Relaxed structures: Pnma LaGaO3(110) on P63/mmc WSe2(0001)

1 cell of LaGaO3(110) on 6 of WSe2(0001), with [001] along [1-100]; the film is strained by +4.0% and +3.7% in the plane and −2.4% along its normal. The learned potential PET-MAD placed the film on the substrate, for up to three pairs of terminations. DFT then relaxed up to 6 Å on each side of the interface, with the rest of the substrate held and the rest of the film rigid, and the same atoms of each slab alone.

The strained slab of Pnma LaGaO3(110) alone (18 Ga, 18 La and 54 O atoms), relaxed in r2SCAN+rVV10:
90
Lattice="0 5.7146 0 -9.8979 0 0 0 0 33.6" pbc="T T F"
O -3.02 4.152 7.047
O -5.405 0.747 7.196
O -1.183 0.876 7.247
La -3.242 1.891 7.166
Ga -1.702 4.948 8.033
Ga -6.469 1.702 8.294
O -7.696 2.991 8.794
La -9.875 1.703 9.134
La -5.006 4.763 9.131
O -2.93 0.168 9.231
O -4.9 2.384 9.191
O -0.136 4.9 9.17
O -2.063 2.897 9.251
O -7.206 0.303 9.365
Ga -8.264 4.53 10.132
Ga -3.298 1.795 10.309
O -9.266 3.104 11.121
O -6.594 4.141 11.244
O -4.569 0.521 11.3
La -1.586 4.537 11.251
O -1.699 1.29 11.421
O -3.734 3.35 11.438
O -8.912 0.233 11.504
La -6.731 1.718 11.467
Ga -0.044 1.717 12.437
Ga -4.98 4.588 12.401
O -1.078 3.263 13.263
La -3.274 1.748 13.444
O -6.184 0.128 13.48
O -8.277 2.13 13.491
O -5.461 2.969 13.561
La -8.351 4.596 13.609
O -3.401 4.987 13.58
O -0.683 0.398 13.775
Ga -6.641 1.714 14.62
Ga -1.691 4.571 14.618
O -2.698 3.032 15.464
La -4.933 4.546 15.63
O -7.816 0.461 15.681
O -5.002 1.302 15.743
O -9.877 4.158 15.655
La -0.11 1.678 15.798
O -7.096 3.302 15.757
O -2.301 0.167 15.974
Ga -3.339 1.716 16.808
Ga -8.288 4.571 16.808
O -4.374 3.263 17.64
La -6.57 1.748 17.821
O -9.48 0.128 17.857
O -1.675 2.13 17.868
O -8.757 2.969 17.938
La -1.75 4.596 17.986
O -6.697 4.987 17.957
O -3.979 0.398 18.152
Ga -0.039 1.714 18.997
Ga -4.987 4.571 18.996
O -5.994 3.032 19.841
O -3.275 4.158 20.032
La -8.229 4.546 20.007
O -1.214 0.461 20.058
O -8.298 1.302 20.121
O -0.494 3.302 20.134
La -3.406 1.678 20.175
O -5.597 0.167 20.351
Ga -6.635 1.716 21.186
Ga -1.686 4.571 21.185
O -2.936 0.099 22.149
La -9.839 1.721 22.144
O -7.664 3.193 22.115
O -4.983 2.147 22.192
O -2.107 2.919 22.32
La -5.08 4.619 22.378
O -0.073 5.007 22.353
O -7.303 0.317 22.489
Ga -3.365 1.645 23.298
Ga -8.317 4.62 23.488
O -9.37 3.131 24.24
O -4.589 0.559 24.348
O -1.777 1.045 24.421
O -3.757 3.276 24.391
La -6.683 1.721 24.457
O -6.536 4.258 24.456
La -1.663 4.367 24.479
O -8.875 0.447 24.818
Ga -0.214 1.733 25.316
Ga -5.001 4.15 25.613
La -3.447 1.506 26.423
O -5.521 2.502 26.374
O -1.276 2.717 26.399
O -3.735 4.986 26.616

The interface (18 Ga, 18 La, 54 O, 48 Se and 24 W atoms), relaxed in r2SCAN+rVV10:
162
Lattice="0 5.7146 0 -9.8979 0 0 0 0 60.48" pbc="T T F"
Se -8.242 0.946 7.533
Se -4.942 0.946 7.533
Se -1.643 0.946 7.533
Se -9.892 3.803 7.533
Se -6.592 3.803 7.533
Se -3.293 3.803 7.533
W -9.894 1.898 9.196
W -6.595 1.898 9.196
W -3.296 1.898 9.196
W -8.245 4.755 9.196
W -4.945 4.755 9.196
W -1.646 4.755 9.196
Se -8.245 0.945 10.857
Se -4.945 0.945 10.857
Se -1.646 0.945 10.857
Se -9.894 3.803 10.857
Se -6.595 3.803 10.857
Se -3.296 3.803 10.857
Se -6.599 1.905 14.173
Se -3.299 1.905 14.173
Se 0 1.905 14.173
Se -8.248 4.762 14.173
Se -4.949 4.762 14.173
Se -1.65 4.762 14.173
W -8.248 0.952 15.839
W -4.949 0.952 15.839
W -1.65 0.952 15.839
W -6.599 3.81 15.839
W -3.299 3.81 15.839
W 0 3.81 15.839
Se -6.599 1.905 17.505
Se -3.299 1.905 17.505
Se 0 1.905 17.505
Se -8.248 4.762 17.505
Se -4.949 4.762 17.505
Se -1.65 4.762 17.505
Se -8.248 0.952 20.714
Se -4.949 0.952 20.714
Se -1.65 0.952 20.714
Se -6.599 3.81 20.714
Se -3.299 3.81 20.714
Se 0 3.81 20.714
W -6.599 1.905 22.381
W -3.299 1.905 22.381
W 0 1.905 22.381
W -8.248 4.762 22.381
W -4.949 4.762 22.381
W -1.65 4.762 22.381
Se -8.248 0.952 24.047
Se -4.949 0.952 24.047
Se -1.65 0.952 24.047
Se -6.599 3.81 24.047
Se -3.299 3.81 24.047
Se 0 3.81 24.047
Se -9.893 1.961 27.333
Se -6.595 1.963 27.333
Se -3.295 1.969 27.34
Se -8.242 4.812 27.34
Se -4.949 4.825 27.348
Se -1.64 4.823 27.344
W -8.244 1.007 28.999
W -4.951 1.026 29.009
W -1.639 1.022 29.007
W -9.886 3.856 29.007
W -6.6 3.857 29.011
W -3.294 3.874 29.004
Se -9.882 1.957 30.679
Se -6.608 1.957 30.68
Se -3.294 1.967 30.667
Se -8.243 4.818 30.678
Se -4.959 4.834 30.665
Se -1.625 4.829 30.66
O -3.071 0.48 33.435
O -5.416 2.798 33.445
La -3.259 3.911 33.486
O -1.167 2.911 33.589
Ga -1.696 1.265 34.371
Ga -6.521 3.665 34.58
O -7.781 4.881 35.233
La -4.958 1.032 35.395
O -0.165 1.166 35.508
O -2.911 2.212 35.52
O -7.134 2.179 35.588
La -0.084 3.725 35.557
O -4.995 4.349 35.555
O -2.173 4.949 35.66
Ga -8.308 0.844 36.429
Ga -3.329 3.748 36.676
O -4.544 2.358 37.484
O -9.403 5.269 37.592
O -6.702 0.44 37.655
La -1.698 0.799 37.685
O -8.823 2.43 37.671
O -1.694 3.253 37.724
La -6.677 3.729 37.67
O -3.876 5.175 37.9
Ga -4.99 0.893 38.746
Ga -0.077 3.69 38.758
O -6.041 2.402 39.587
La -8.237 0.887 39.768
O -3.341 1.269 39.815
O -1.248 4.981 39.805
O -0.525 2.107 39.885
La -3.416 3.735 39.933
O -8.363 4.126 39.904
O -5.645 5.251 40.099
Ga -1.705 0.853 40.944
Ga -6.654 3.71 40.943
O -7.66 2.171 41.788
O -4.941 3.296 41.979
La -9.895 3.685 41.954
O -2.881 5.314 42.005
O -0.066 0.44 42.068
La -5.073 0.816 42.122
O -2.16 2.441 42.081
O -7.263 5.02 42.298
Ga -8.302 0.854 43.133
Ga -3.352 3.709 43.132
O -9.337 2.402 43.965
La -1.635 0.887 44.146
O -6.637 1.269 44.192
O -4.544 4.981 44.182
O -3.821 2.107 44.262
La -6.712 3.735 44.31
O -1.761 4.126 44.281
O -8.941 5.251 44.477
Ga -5.001 0.853 45.322
Ga -0.052 3.71 45.32
O -1.058 2.171 46.166
La -3.293 3.685 46.331
O -3.362 0.44 46.445
O -8.237 3.296 46.356
O -6.176 5.314 46.382
La -8.369 0.816 46.499
O -5.456 2.441 46.458
O -0.661 5.02 46.675
Ga -1.7 0.854 47.51
Ga -6.648 3.709 47.509
O -2.821 2.28 48.333
O -5.021 4.172 48.545
La -4.994 0.904 48.587
O -9.895 1.273 48.595
La -0.041 3.708 48.592
O -7.79 4.98 48.596
O -7.191 2.137 48.672
O -2.172 5.096 48.795
Ga -3.374 3.683 49.579
Ga -8.31 0.861 49.842
O -4.499 2.492 50.597
O -1.723 3.059 50.702
La -6.618 3.673 50.681
O -9.489 5.242 50.665
O -6.552 0.549 50.771
O -3.813 5.212 50.781
La -1.758 0.647 50.898
O -8.828 2.541 51.026
Ga -0.207 3.75 51.673
Ga -5.073 0.381 51.95
La -3.489 3.469 52.733
O -5.585 4.426 52.68
O -1.321 4.62 52.802
O -3.793 1.229 52.934

The strained slab of Pnma LaGaO3(110) alone (18 Ga, 18 La and 54 O atoms), relaxed in r2SCAN+rVV10:
90
Lattice="0 5.7146 0 -9.8979 0 0 0 0 33.6" pbc="T T F"
O -2.997 0.477 7.042
O -5.404 2.848 7.109
La -3.245 3.931 7.172
O -1.162 2.952 7.258
Ga -1.679 1.293 8.014
Ga -6.515 3.683 8.255
O -7.779 4.894 8.913
La -4.965 1.05 9.065
O -0.17 1.178 9.175
O -2.923 2.221 9.162
La -0.083 3.741 9.23
O -4.993 4.37 9.233
O -7.13 2.193 9.26
O -2.191 4.95 9.329
Ga -8.31 0.857 10.101
Ga -3.334 3.753 10.347
O -4.543 2.359 11.148
O -6.706 0.449 11.325
O -8.825 2.437 11.339
La -6.679 3.74 11.344
O -9.412 5.278 11.262
La -1.708 0.802 11.352
O -1.698 3.253 11.386
O -3.882 5.176 11.579
Ga -4.996 0.897 12.419
Ga -0.084 3.695 12.43
O -6.048 2.407 13.257
La -8.244 0.892 13.438
O -3.349 1.274 13.485
O -1.255 4.986 13.475
O -0.532 2.113 13.555
La -3.423 3.74 13.603
O -8.37 4.131 13.574
O -5.652 5.256 13.769
Ga -1.712 0.858 14.614
Ga -6.661 3.715 14.613
O -7.667 2.176 15.458
O -4.948 3.302 15.649
La -0.004 3.69 15.624
O -0.073 0.446 15.737
O -2.888 5.319 15.675
La -5.08 0.822 15.792
O -2.167 2.446 15.751
O -7.27 5.025 15.968
Ga -8.309 0.86 16.802
Ga -3.359 3.715 16.802
O -9.344 2.407 17.634
La -1.642 0.892 17.816
O -6.644 1.274 17.862
O -3.828 2.113 17.932
O -4.551 4.986 17.852
La -6.719 3.74 17.98
O -1.768 4.131 17.951
O -8.948 5.256 18.146
Ga -5.008 0.858 18.991
Ga -0.059 3.715 18.99
O -1.065 2.176 19.836
O -8.244 3.302 20.026
La -3.3 3.69 20.001
O -3.369 0.446 20.115
O -5.463 2.446 20.128
O -6.184 5.319 20.052
La -8.376 0.822 20.169
O -0.668 5.025 20.345
Ga -1.707 0.86 21.18
Ga -6.655 3.715 21.179
O -2.828 2.285 22.003
O -5.029 4.178 22.215
La -5.001 0.91 22.257
O -0.004 1.278 22.265
O -7.199 2.142 22.342
La -0.048 3.713 22.262
O -7.797 4.985 22.266
O -2.179 5.102 22.465
Ga -3.381 3.688 23.249
Ga -8.317 0.866 23.512
O -4.506 2.497 24.267
O -9.496 5.247 24.335
O -6.559 0.554 24.441
O -1.73 3.064 24.372
La -6.626 3.678 24.351
O -3.82 5.217 24.451
La -1.765 0.652 24.568
O -8.835 2.546 24.696
Ga -0.214 3.755 25.343
Ga -5.08 0.386 25.62
O -5.592 4.431 26.35
La -3.496 3.474 26.402
O -1.328 4.625 26.472
O -3.8 1.234 26.604

The interface (18 Ga, 18 La, 54 O, 48 Se and 24 W atoms), relaxed in r2SCAN+rVV10:
162
Lattice="0 5.7146 0 -9.8979 0 0 0 0 60.48" pbc="T T F"
Se -8.242 0.946 7.453
Se -4.942 0.946 7.453
Se -1.643 0.946 7.453
Se -9.892 3.803 7.453
Se -6.592 3.803 7.453
Se -3.293 3.803 7.453
W -9.894 1.898 9.117
W -6.595 1.898 9.117
W -3.296 1.898 9.117
W -8.245 4.755 9.117
W -4.945 4.755 9.117
W -1.646 4.755 9.117
Se -8.245 0.945 10.777
Se -4.945 0.945 10.777
Se -1.646 0.945 10.777
Se -9.894 3.803 10.777
Se -6.595 3.803 10.777
Se -3.296 3.803 10.777
Se -6.599 1.905 14.093
Se -3.299 1.905 14.093
Se 0 1.905 14.093
Se -8.248 4.762 14.093
Se -4.949 4.762 14.093
Se -1.65 4.762 14.093
W -8.248 0.952 15.759
W -4.949 0.952 15.759
W -1.65 0.952 15.759
W -6.599 3.81 15.759
W -3.299 3.81 15.759
W 0 3.81 15.759
Se -6.599 1.905 17.426
Se -3.299 1.905 17.426
Se 0 1.905 17.426
Se -8.248 4.762 17.426
Se -4.949 4.762 17.426
Se -1.65 4.762 17.426
Se -8.248 0.952 20.635
Se -4.949 0.952 20.635
Se -1.65 0.952 20.635
Se -6.599 3.81 20.635
Se -3.299 3.81 20.635
Se 0 3.81 20.635
W -6.599 1.905 22.301
W -3.299 1.905 22.301
W 0 1.905 22.301
W -8.248 4.762 22.301
W -4.949 4.762 22.301
W -1.65 4.762 22.301
Se -8.248 0.952 23.967
Se -4.949 0.952 23.967
Se -1.65 0.952 23.967
Se -6.599 3.81 23.967
Se -3.299 3.81 23.967
Se 0 3.81 23.967
Se -9.89 1.936 27.243
Se -6.609 1.937 27.232
Se -3.291 1.934 27.225
Se -8.254 4.793 27.242
Se -4.957 4.793 27.227
Se -1.636 4.795 27.233
W -8.248 0.979 28.913
W -4.953 0.992 28.886
W -1.639 0.982 28.903
W -9.896 3.838 28.913
W -6.608 3.837 28.903
W -3.292 3.847 28.882
Se -3.298 1.935 30.536
Se -4.953 4.806 30.538
Se -9.895 1.932 30.585
Se -6.593 1.937 30.577
Se -8.246 4.788 30.585
Se -1.653 4.794 30.576
O -6.496 4.155 33.339
La -4.309 3.298 33.408
O -4.206 0.815 33.53
O -1.994 2.561 33.687
Ga -2.568 0.932 34.439
Ga -7.535 3.461 34.631
O -3.728 4.508 35.279
O -1.115 0.155 35.373
La -5.751 0.363 35.372
O -8.793 2.309 35.372
O -5.992 2.779 35.591
La -1.14 3.473 35.618
O -8.021 5.011 35.616
O -3.368 1.775 35.951
Ga -9.241 0.609 36.442
Ga -4.327 3.33 36.689
O -5.368 4.917 37.447
O -0.521 1.843 37.592
La -7.615 3.412 37.696
O -2.648 3.825 37.72
O -9.782 4.717 37.707
La -2.678 0.549 37.842
O -7.704 0.998 37.753
O -4.96 2.096 38.039
Ga -5.978 0.559 38.782
Ga -1.02 3.415 38.787
O -6.999 4.723 39.635
La -9.194 0.523 39.816
O -4.299 0.141 39.863
O -2.206 2.144 39.852
O -1.483 5.017 39.933
O -9.321 2.999 39.952
La -4.374 3.389 39.981
O -6.603 1.873 40.147
Ga -2.663 0.557 40.992
Ga -7.612 3.415 40.99
O -8.618 4.954 41.836
La -0.955 3.44 42.002
O -5.899 3.828 42.026
O -1.024 0.97 42.115
O -3.838 1.81 42.053
O -3.118 4.684 42.129
La -6.031 0.594 42.17
O -8.221 2.104 42.346
Ga -9.26 0.556 43.18
Ga -4.31 3.415 43.18
O -0.397 4.723 44.012
O -7.595 0.141 44.24
La -2.592 0.523 44.193
O -5.502 2.144 44.229
O -2.719 2.999 44.329
O -4.779 5.017 44.31
La -7.67 3.389 44.358
O -0.001 1.873 44.524
Ga -5.959 0.557 45.369
Ga -1.01 3.415 45.367
O -2.016 4.954 46.213
O -7.134 1.81 46.43
La -4.251 3.44 46.379
O -9.195 3.828 46.404
La -9.326 0.594 46.547
O -4.32 0.97 46.492
O -6.414 4.684 46.506
O -1.619 2.104 46.723
Ga -2.658 0.556 47.557
Ga -7.606 3.415 47.557
O -3.678 4.742 48.305
La -5.965 0.558 48.518
O -0.914 0.113 48.593
O -8.739 2.116 48.65
O -5.978 3.008 48.638
La -1.01 3.408 48.658
O -8.103 4.991 48.756
O -3.244 1.923 48.898
Ga -4.294 3.517 49.657
Ga -9.308 0.488 49.917
O -5.259 5.067 50.413
O -0.626 1.813 50.739
La -7.495 3.34 50.715
O -2.644 4.083 50.765
La -2.907 0.778 51.003
O -7.524 0.939 50.99
O -9.733 4.502 50.971
O -4.869 2.357 51.074
Ga -1.114 3.37 51.716
Ga -6.105 0.137 51.938
O -6.64 4.198 52.665
O -4.479 0.299 52.854
La -4.329 3.55 52.924
O -2.176 2.705 53.008

The strained slab of Pnma LaGaO3(110) alone (18 Ga, 18 La and 54 O atoms), relaxed in r2SCAN+rVV10:
90
Lattice="0 5.7146 0 -9.8979 0 0 0 0 33.6" pbc="T T F"
La -4.3 3.303 7.001
O -6.458 4.113 6.961
O -4.181 0.834 7.128
O -2.006 2.598 7.318
Ga -2.559 0.961 8.058
Ga -7.523 3.461 8.257
O -3.754 4.487 8.882
O -1.118 0.17 8.991
La -5.734 0.362 8.987
O -8.794 2.323 9.003
O -6.003 2.771 9.237
La -1.136 3.494 9.244
O -8.009 5.022 9.228
O -3.385 1.76 9.576
Ga -9.233 0.623 10.066
Ga -4.336 3.325 10.307
O -5.365 4.928 11.069
O -0.523 1.851 11.218
La -7.615 3.417 11.317
O -2.648 3.833 11.33
O -9.784 4.729 11.322
O -7.709 1.005 11.38
La -2.679 0.558 11.471
O -4.959 2.105 11.671
Ga -5.981 0.567 12.403
Ga -1.024 3.422 12.408
O -7.004 4.732 13.257
La -9.199 0.532 13.438
O -4.304 0.15 13.485
O -2.211 2.153 13.474
O -9.326 3.008 13.573
La -4.379 3.399 13.603
O -1.488 5.026 13.555
O -6.608 1.883 13.769
Ga -2.668 0.567 14.614
Ga -7.617 3.424 14.612
O -8.623 4.963 15.458
La -0.96 3.449 15.624
O -5.904 3.837 15.649
O -1.029 0.979 15.737
O -3.843 1.819 15.675
La -6.035 0.603 15.792
O -3.123 4.693 15.751
O -8.226 2.114 15.968
Ga -9.264 0.565 16.802
Ga -4.315 3.424 16.802
O -0.402 4.732 17.634
La -2.597 0.532 17.815
O -7.6 0.15 17.862
O -5.507 2.153 17.851
O -4.784 5.026 17.932
O -2.724 3.008 17.951
La -7.675 3.399 17.98
O -0.006 1.883 18.146
Ga -5.964 0.567 18.991
Ga -1.015 3.424 18.989
O -2.021 4.963 19.835
La -4.256 3.449 20.001
O -9.2 3.837 20.026
O -4.325 0.979 20.114
O -7.139 1.819 20.052
O -6.419 4.693 20.128
La -9.331 0.603 20.169
O -1.624 2.114 20.345
Ga -2.663 0.565 21.179
Ga -7.611 3.424 21.179
O -3.683 4.751 21.927
La -5.969 0.567 22.14
O -0.919 0.122 22.215
O -8.743 2.125 22.272
O -5.983 3.017 22.26
La -1.014 3.417 22.279
O -8.107 5 22.378
O -3.249 1.932 22.52
Ga -4.299 3.526 23.279
Ga -9.313 0.497 23.539
O -5.264 5.076 24.035
La -7.5 3.349 24.337
O -0.631 1.822 24.36
O -2.649 4.092 24.387
La -2.912 0.787 24.625
O -7.529 0.948 24.612
O -9.738 4.511 24.593
O -4.874 2.366 24.696
Ga -1.119 3.379 25.338
Ga -6.109 0.146 25.559
O -6.645 4.207 26.287
O -4.484 0.308 26.476
La -4.333 3.559 26.546
O -2.181 2.714 26.63
